Relaxed structures from a DFT study of the aqueous cleavage of the Hf-O bond of HfF3-OSi(OH)3 (a cluster model of a silicate of Hf) by H2O2 (keeping its O-O bond); 3 further explicit waters

They can include metastable forms and fragments. Learned potentials proposed many of the starting structures.

The reactants' complex (3 F, 11 H, 1 Hf, 9 O and 1 Si atoms, singlet), relaxed in B3LYP-D4 in a continuum of water:
25
pbc="F F F"
O -1.139 -2.146 -0.597
Si -0.246 -1.938 0.788
O 0.198 -3.446 1.255
O -1.167 -1.309 1.987
O 0.973 -0.985 0.379
Hf 2.375 0.435 0.045
F 3.399 0.172 1.723
F 3.287 2.166 -0.401
F 3.599 -0.678 -1.049
O -1.24 -0.069 -2.251
O -2.128 0.867 -1.626
O 1.205 0.927 -1.812
O 0.965 1.81 1.144
O -1.619 1.245 1.082
H -1.951 -2.674 -0.553
H 0.645 -3.556 2.108
H -1.434 -0.373 1.831
H -1.261 -0.865 -1.64
H -3 0.632 -1.994
H 1.293 1.777 -2.271
H 0.293 0.572 -1.998
H -0.024 1.646 1.134
H 1.099 2.769 1.105
H -1.892 1.133 0.142
H -2.231 1.891 1.468

The products' complex (3 F, 11 H, 1 Hf, 9 O and 1 Si atoms, singlet), relaxed in B3LYP-D4 in a continuum of water:
25
pbc="F F F"
O 2.126 0.382 1.773
Si 0.746 -0.254 2.442
O -0.506 0.755 2.156
O 0.832 -0.381 4.062
O 0.566 -1.723 1.77
Hf 0.27 0.174 -1.972
F 1.528 -0.876 -3.128
F 0.411 1.73 -3.214
F -0.038 -1.467 -0.804
O -0.343 1.47 -0.416
O -1.575 1.084 -1.109
O -1.277 -0.72 -3.333
O 2.186 0.565 -0.921
O -2.774 -0.257 0.762
H 2.467 1.217 2.131
H -0.486 1.147 1.239
H 1.434 -1.026 4.465
H -2.176 -0.031 1.505
H -2.095 0.534 -0.419
H -2.158 -0.312 -3.396
H -1.028 -0.997 -4.231
H 2.967 0.091 -1.249
H 2.214 0.527 0.074
H 0.347 -1.743 0.808
H -3.638 0.111 1.006

An intermediate (3 F, 11 H, 1 Hf, 9 O and 1 Si atoms, singlet), relaxed in B3LYP-D4 in a continuum of water:
25
pbc="F F F"
O -0.853 -2.375 2.697
Si -0.054 -1.37 1.68
O 0.647 -0.227 2.643
O 1.195 -2.118 0.907
O -0.993 -0.742 0.545
Hf -1.965 0.258 -0.907
F -2.164 1.324 -2.619
F -3.463 1.055 0.095
F -3.014 -1.262 -1.612
O 0.002 0.052 -3.512
O -0.164 -0.492 -2.189
O -0.672 2.007 -0.377
O 2.108 -0.335 -1.053
O 1.633 1.661 0.847
H -1.473 -3.021 2.325
H 0.107 0.193 3.331
H 1.842 -2.609 1.436
H -0.716 0.726 -3.528
H 0.771 -0.386 -1.755
H -0.626 2.785 -0.954
H 0.211 1.927 0.095
H 1.988 -1.064 -0.406
H 2.104 0.471 -0.49
H 2.133 2.428 1.166
H 1.417 1.114 1.637

An intermediate (3 F, 11 H, 1 Hf, 9 O and 1 Si atoms, singlet), relaxed in B3LYP-D4 in a continuum of water:
25
pbc="F F F"
O -0.16 -0.343 -2.625
Si -0.055 0.978 -1.676
O 0.831 2.138 -2.394
O -1.476 1.702 -1.373
O 0.66 0.477 -0.253
Hf 0.418 -1.38 1.073
F -0.615 -1.989 -0.555
F 1.613 -0.364 2.333
F 0.916 -3.188 1.734
O -1.218 -1.559 2.33
O -1.265 -0.158 1.879
O 2.313 -1.844 -0.123
O -3.208 0.176 0.128
O 1.962 2.124 1.241
H -0.362 -1.167 -2.135
H 1.715 1.923 -2.726
H -2.156 1.198 -0.866
H -2.056 -0.096 1.257
H 2.017 1.464 1.96
H 2.563 -2.767 -0.295
H 2.515 -1.342 -0.93
H 1.142 1.203 0.281
H -4.018 0.593 0.466
H -3.502 -0.628 -0.331
H 1.426 2.85 1.6

A reactant or product on its own (3 F, 1 H, 1 Hf and 2 O atoms, singlet), relaxed in B3LYP-D4 in a continuum of water:
7
pbc="F F F"
O 1.325 0.7 0.564
O 0.921 0.903 -0.844
Hf -0.456 -0.461 -0.199
F -1.711 0.154 1.16
F 0.308 -2.217 0.154
F -1.498 -0.63 -1.837
H 1.111 1.55 1.002
